Relaxed point defects in La2CuSi3 (Fmmm)

Each is one defect in a periodic cell, named by the atoms that it adds and removes. Nearby atoms may have rearranged, and its site needn't be the most stable one. Unless it was free, the lattice is the bulk crystal's, which may come from another functional.

One La vacancy (Cu10La19Si30), relaxed in r2SCAN:
59
Lattice="-8.1633 4.4671 7.0579 -8.1633 4.4671 -7.0579 20.4083 -22.3353 0" pbc="T T T"
Si 8.16 -13.398 -4.67
Si 4.085 -8.937 -4.67
Si -0.003 -4.427 -4.675
Si -4.082 0 -4.669
Si -8.161 4.427 -4.675
La 10.23 -15.634 -3.526
La 6.122 -11.168 -3.531
La 2.015 -6.702 -3.526
La -2.042 -2.224 -3.535
La -6.121 2.224 -3.535
Cu -0.01 -4.442 -2.353
Cu -8.153 4.442 -2.353
Cu 8.167 -13.406 -2.341
Cu 4.078 -8.93 -2.341
Cu -4.082 0 -2.343
Si 14.257 -17.871 -1.2
Si 6.162 -13.411 -1.185
Si 10.171 -13.383 -1.196
Si 2.074 -8.952 -1.196
Si 6.083 -8.924 -1.185
Si -2.012 -4.464 -1.2
Si 2.003 -4.48 -1.193
Si -6.087 0.002 -1.188
Si -2.076 -0.002 -1.188
Si -10.166 4.48 -1.193
La 16.332 -20.052 0
La 12.262 -15.57 -0.031
La 4.105 -11.23 0.037
La 8.14 -11.105 0.037
La -0.017 -6.766 -0.031
La 4.087 -6.644 -0.004
La -4.087 -2.283 0
La 0.001 -2.188 -0.004
La -8.165 2.188 -0.004
La -12.25 6.644 -0.004
Si 14.251 -17.879 1.183
Si 6.154 -13.398 1.198
Si 10.168 -13.397 1.185
Si 2.077 -8.938 1.185
Si 6.091 -8.937 1.198
Si -2.006 -4.457 1.183
Si 1.998 -4.469 1.193
Si -6.092 0.009 1.196
Si -2.071 -0.009 1.196
Si -10.161 4.469 1.193
Cu 12.252 -17.859 2.341
Cu 8.159 -13.433 2.349
Cu 4.086 -8.902 2.349
Cu -0.007 -4.476 2.341
Cu -4.082 0 2.343
La 10.202 -15.633 3.526
La 2.043 -6.702 3.526
La -2.044 -2.23 3.531
La -6.12 2.23 3.531
Si 12.254 -17.857 4.671
Si 8.161 -13.426 4.671
Si 4.084 -8.909 4.671
Si -0.009 -4.479 4.671
Si -4.082 0 4.664

One Cu vacancy (Cu9La20Si30), relaxed in r2SCAN:
59
Lattice="-8.1633 4.4671 7.0579 -8.1633 4.4671 -7.0579 20.4083 -22.3353 0" pbc="T T T"
Si 8.181 -13.418 -4.654
Si 4.088 -8.938 -4.67
Si -0.006 -4.464 -4.67
Si -4.099 0.017 -4.654
Si -8.163 4.467 -4.689
La 10.223 -15.68 -3.513
La 6.129 -11.17 -3.537
La 2.041 -6.701 -3.528
La -2.047 -2.232 -3.537
La -6.141 2.279 -3.513
Cu 8.175 -13.408 -2.34
Cu 4.095 -8.926 -2.347
Cu -0.014 -4.476 -2.347
Cu -4.093 0.007 -2.34
Si 14.261 -17.869 -1.187
Si 6.168 -13.404 -1.206
Si 10.17 -13.408 -1.188
Si 2.102 -8.931 -1.19
Si 6.087 -8.929 -1.192
Si -2.006 -4.472 -1.192
Si 1.98 -4.47 -1.19
Si -6.088 0.007 -1.188
Si -2.087 0.003 -1.206
Si -10.18 4.468 -1.187
La 16.331 -20.042 0.004
La 12.249 -15.613 -0.007
La 4.086 -11.232 -0.005
La 8.165 -11.111 0.002
La -0.002 -6.767 0.007
La 4.084 -6.634 0.007
La -4.083 -2.29 0.002
La -0.005 -2.169 -0.005
La -8.168 2.211 -0.007
La -12.249 6.64 0.004
Si 14.267 -17.87 1.194
Si 6.157 -13.402 1.178
Si 10.168 -13.404 1.192
Si 2.091 -8.946 1.199
Si 6.083 -8.936 1.191
Si -2.002 -4.465 1.191
Si 1.99 -4.456 1.199
Si -6.087 0.003 1.192
Si -2.075 0 1.178
Si -10.186 4.469 1.194
Cu 8.164 -13.397 2.347
Cu -4.082 -0.004 2.347
Cu -8.163 4.467 2.336
Cu 4.088 -8.949 2.351
Cu -0.006 -4.452 2.351
La 10.204 -15.63 3.525
La 6.107 -11.209 3.546
La 2.041 -6.701 3.535
La -2.026 -2.192 3.546
La -6.122 2.229 3.525
Si 8.181 -13.401 4.685
Si 4.083 -8.943 4.669
Si -0.001 -4.459 4.669
Si -4.1 -0.001 4.685
Si -8.163 4.467 4.657

One Si vacancy (Cu10La20Si29), relaxed in r2SCAN:
59
Lattice="-8.1633 4.4671 7.0579 -8.1633 4.4671 -7.0579 20.4083 -22.3353 0" pbc="T T T"
Si 12.268 -17.863 -4.707
Si 4.1 -8.943 -4.672
Si 0.003 -4.469 -4.669
Si -4.094 0.006 -4.665
Si 8.138 -13.402 -4.644
La 10.202 -15.626 -3.531
La 6.13 -11.182 -3.534
La 2.049 -6.724 -3.53
La -2.042 -2.236 -3.521
La -6.117 2.271 -3.541
Cu -8.282 4.471 -2.424
Cu 8.183 -13.407 -2.321
Cu 4.109 -8.928 -2.343
Cu -0.007 -4.462 -2.349
Cu -4.085 -0.003 -2.349
Si 6.165 -13.398 -1.193
Si 10.189 -13.402 -1.189
Si 2.081 -8.94 -1.223
Si 6.103 -8.925 -1.189
Si -2.002 -4.528 -1.195
Si 1.986 -4.481 -1.192
Si -2.089 0.004 -1.191
Si -6.076 0.061 -1.189
Si -10.178 4.468 -1.154
La 16.324 -20.004 0.005
La 12.253 -15.614 0.017
La 4.082 -11.215 -0.003
La 8.177 -11.105 -0.002
La -0.007 -6.797 0
La 4.078 -6.648 0.004
La -4.072 -2.291 0.001
La 0.005 -2.179 0
La -8.164 2.206 0.025
La -12.248 6.637 0.003
Si 14.246 -17.872 1.172
Si 6.188 -13.396 1.182
Si 10.192 -13.422 1.177
Si 2.064 -8.928 1.184
Si 6.087 -8.934 1.193
Si -1.992 -4.467 1.188
Si 1.992 -4.468 1.191
Si -6.079 -0.006 1.194
Si -2.09 0.023 1.19
Si -10.164 4.464 1.218
Cu 8.2 -13.398 2.328
Cu 4.076 -8.941 2.339
Cu 12.25 -17.859 2.376
Cu 0 -4.462 2.353
Cu -4.085 0.002 2.354
La 10.205 -15.618 3.537
La 6.133 -11.198 3.515
La 2.043 -6.7 3.533
La -2.037 -2.231 3.529
La -6.122 2.248 3.532
Si 8.151 -13.402 4.668
Si 4.089 -8.94 4.662
Si 0.013 -4.463 4.674
Si -4.083 0.004 4.68
Si -8.174 4.469 4.685
